Relaxed structures: Imm2 Cu2GeTe3(010) on Im-3m W(110)

5 cells of Cu2GeTe3(010) on 18 of W(110), with [20-1] along [3-35]; the film is strained by +4.5% and −3.5% in the plane and −0.8% along its normal. The learned potential PET-MAD placed the film on the substrate, for up to three pairs of terminations. DFT then relaxed up to 6 Å on each side of the interface, with the rest of the substrate held and the rest of the film rigid, and the same atoms of each slab alone.

The interface (20 Cu, 10 Ge, 30 Te and 108 W atoms), relaxed in r2SCAN+rVV10:
168
Lattice="-0.9119 10.3168 0 -11.8545 -5.1584 0 0 0 38.4" pbc="T T F"
W -10.942 -3.866 7.184
W -11.854 -1.287 7.184
W -9.118 -1.287 7.184
W -6.382 -1.287 7.184
W -3.647 -1.287 7.184
W -10.03 1.292 7.184
W -7.294 1.292 7.184
W -4.558 1.292 7.184
W -1.823 1.292 7.184
W -10.942 3.871 7.184
W -8.206 3.871 7.184
W -5.47 3.872 7.184
W -2.735 3.872 7.184
W -9.118 6.451 7.184
W -6.382 6.451 7.184
W -3.647 6.451 7.184
W -0.911 6.451 7.184
W -1.823 9.03 7.184
W -11.853 -5.157 9.335
W -10.029 -2.578 9.335
W -7.294 -2.578 9.335
W -10.941 0.001 9.335
W -8.206 0.001 9.335
W -5.47 0.001 9.335
W -2.734 0.001 9.335
W -11.853 2.581 9.335
W -9.118 2.58 9.335
W -6.382 2.58 9.335
W -3.646 2.581 9.335
W -0.911 2.58 9.335
W -10.029 5.16 9.335
W -7.294 5.16 9.335
W -4.558 5.16 9.335
W -1.822 5.16 9.335
W -5.47 7.739 9.335
W -2.734 7.739 9.335
W -10.943 -3.869 11.563
W -11.854 -1.29 11.563
W -9.119 -1.29 11.563
W -6.383 -1.29 11.563
W -3.647 -1.29 11.563
W -10.031 1.29 11.563
W -7.295 1.29 11.563
W -4.559 1.29 11.563
W -1.824 1.29 11.563
W -10.943 3.869 11.563
W -8.207 3.869 11.563
W -5.471 3.869 11.563
W -2.736 3.869 11.563
W -9.119 6.448 11.563
W -6.383 6.448 11.563
W -3.647 6.448 11.563
W -0.912 6.448 11.563
W -1.824 9.027 11.563
W -10.033 -2.583 13.798
W -7.294 -2.584 13.796
W -10.946 -0.001 13.79
W -8.208 0.002 13.785
W -5.468 0.001 13.801
W -2.741 0.001 13.8
W -11.858 2.583 13.791
W -9.112 2.583 13.798
W -6.38 2.58 13.806
W -3.655 2.577 13.804
W -0.914 2.579 13.798
W -10.028 5.159 13.803
W -7.3 5.155 13.811
W -4.564 5.153 13.799
W -1.823 5.151 13.798
W -5.468 7.73 13.791
W -2.739 7.735 13.799
W -0.911 10.315 13.794
W -10.933 -3.851 16.031
W -11.853 -1.3 16.031
W -9.115 -1.287 16.011
W -6.373 -1.289 15.982
W -10.027 1.307 15.977
W -7.289 1.291 16.049
W -1.825 1.274 16.011
W -10.957 3.865 16.028
W -5.478 3.865 16.045
W -2.733 3.878 16.031
W -6.384 6.44 16.037
W -3.639 6.439 16.017
W -0.911 6.441 16.035
W -1.83 9.018 16.005
W -3.655 -1.3 16.056
W -4.558 1.287 16.062
W -8.211 3.872 16.066
W -9.128 6.439 16.053
W -10.893 0.083 18.145
W -7.26 -2.507 18.179
W -8.21 -0.008 18.181
W -2.713 -0.016 18.241
W -0.016 0.002 18.209
W -9.162 2.54 18.232
W -0.921 2.523 18.21
W -11.86 2.567 18.224
W -3.623 2.568 18.212
W -10.07 5.103 18.233
W -1.827 5.117 18.236
W -5.481 7.697 18.213
W -2.766 7.683 18.205
W -9.999 -2.521 18.275
W -5.529 -0.081 18.252
W -6.423 2.576 18.264
W -4.556 5.127 18.256
W -7.309 5.213 18.309
Cu -11.055 -3.738 20.282
Te -11.857 -1.1 20.323
Cu -7.574 1.444 20.283
Cu -8.54 3.97 20.319
Cu -3.241 6.189 20.323
Cu -4.191 8.688 20.324
Te -4.135 0.969 20.409
Te -9.194 6.648 20.4
Te -1.467 8.865 20.449
Te -5.829 4.283 20.543
Ge -6.823 -1.768 22.445
Ge -9.68 1.004 22.437
Ge -2.201 2.27 22.473
Te -2.41 5.169 22.689
Te -4.996 8.305 22.75
Te -6.979 0.914 22.805
Te -9.377 3.706 22.784
Te -11.302 -3.467 22.906
Ge -12.021 4.225 22.883
Ge -5.022 5.624 22.857
Te -7.679 -2.766 24.811
Te -3.199 1.424 24.816
Cu -8.446 5.009 24.846
Cu -1.151 5.964 24.823
Cu -10.156 -2.24 24.909
Cu -2.936 -1.104 24.892
Te -10.534 0.263 24.878
Cu -5.689 1.9 24.852
Te -5.998 4.409 24.963
Te -1.422 8.47 24.978
Te -11.468 -3.339 26.796
Te -6.908 0.788 26.796
Te -9.644 3.883 26.796
Te -2.349 4.915 26.796
Te -5.085 8.01 26.796
Cu -6.641 -1.739 26.899
Cu -9.377 1.356 26.899
Cu -2.082 2.388 26.899
Cu -12.112 4.451 26.899
Cu -4.817 5.483 26.899
Te -7.768 -2.789 28.944
Te -10.503 0.306 28.944
Te -3.208 1.338 28.944
Te -5.944 4.433 28.944
Te -1.384 8.559 28.944
Ge -10.414 -2.384 28.985
Ge -3.119 -1.352 28.985
Ge -5.854 1.743 28.985
Ge -8.59 4.838 28.985
Ge -1.295 5.87 28.985
Cu -6.322 -1.472 30.482
Cu -9.057 1.623 30.482
Cu -1.762 2.654 30.482
Cu -11.793 4.718 30.482
Cu -4.498 5.749 30.482
Te -11.345 -3.252 31.215
Te -6.785 0.875 31.215
Te -9.521 3.97 31.215
Te -2.226 5.002 31.215
Te -4.961 8.097 31.215

The strained slab of Imm2 Cu2GeTe3(010) alone (20 Cu, 10 Ge and 30 Te atoms), relaxed in r2SCAN+rVV10:
60
Lattice="-0.9119 10.3168 0 -11.8545 -5.1584 0 0 0 24" pbc="T T F"
Te -1.323 8.594 6.65
Te -7.707 -2.755 6.65
Te -10.442 0.34 6.65
Te -3.147 1.372 6.65
Te -5.883 4.467 6.65
Cu -9.967 -1.997 7.379
Cu -2.672 -0.965 7.379
Cu -5.408 2.13 7.379
Cu -8.143 5.225 7.379
Cu -0.849 6.256 7.378
Te -11.41 -3.286 8.924
Ge -6.765 -1.86 8.864
Te -6.85 0.841 8.924
Ge -9.5 1.235 8.865
Ge -2.205 2.267 8.864
Te -9.586 3.936 8.924
Ge -12.235 4.33 8.864
Te -2.291 4.968 8.924
Ge -4.94 5.362 8.865
Te -5.027 8.063 8.924
Cu -10.277 -2.254 10.976
Cu -2.982 -1.222 10.976
Cu -5.718 1.873 10.976
Cu -8.453 4.968 10.976
Cu -1.158 6 10.976
Te -7.81 -2.827 11.063
Te -10.546 0.268 11.063
Te -3.251 1.3 11.063
Te -5.987 4.395 11.063
Te -1.427 8.522 11.063
Te -11.467 -3.338 12.954
Te -6.908 0.789 12.954
Te -9.643 3.884 12.954
Te -2.348 4.916 12.954
Te -5.084 8.011 12.954
Cu -6.64 -1.738 13.057
Cu -9.376 1.357 13.057
Cu -2.081 2.389 13.057
Cu -12.112 4.452 13.057
Cu -4.817 5.484 13.057
Te -7.767 -2.788 15.102
Ge -10.413 -2.383 15.143
Ge -3.118 -1.351 15.143
Te -10.503 0.307 15.102
Te -3.208 1.339 15.102
Ge -5.854 1.744 15.143
Te -5.943 4.434 15.102
Ge -8.589 4.839 15.143
Ge -1.294 5.87 15.143
Te -1.384 8.56 15.102
Cu -6.321 -1.472 16.64
Cu -9.057 1.623 16.64
Cu -1.762 2.655 16.64
Cu -11.793 4.719 16.64
Cu -4.497 5.75 16.64
Te -11.344 -3.251 17.373
Te -6.784 0.876 17.373
Te -9.52 3.971 17.373
Te -2.225 5.003 17.373
Te -4.961 8.098 17.373
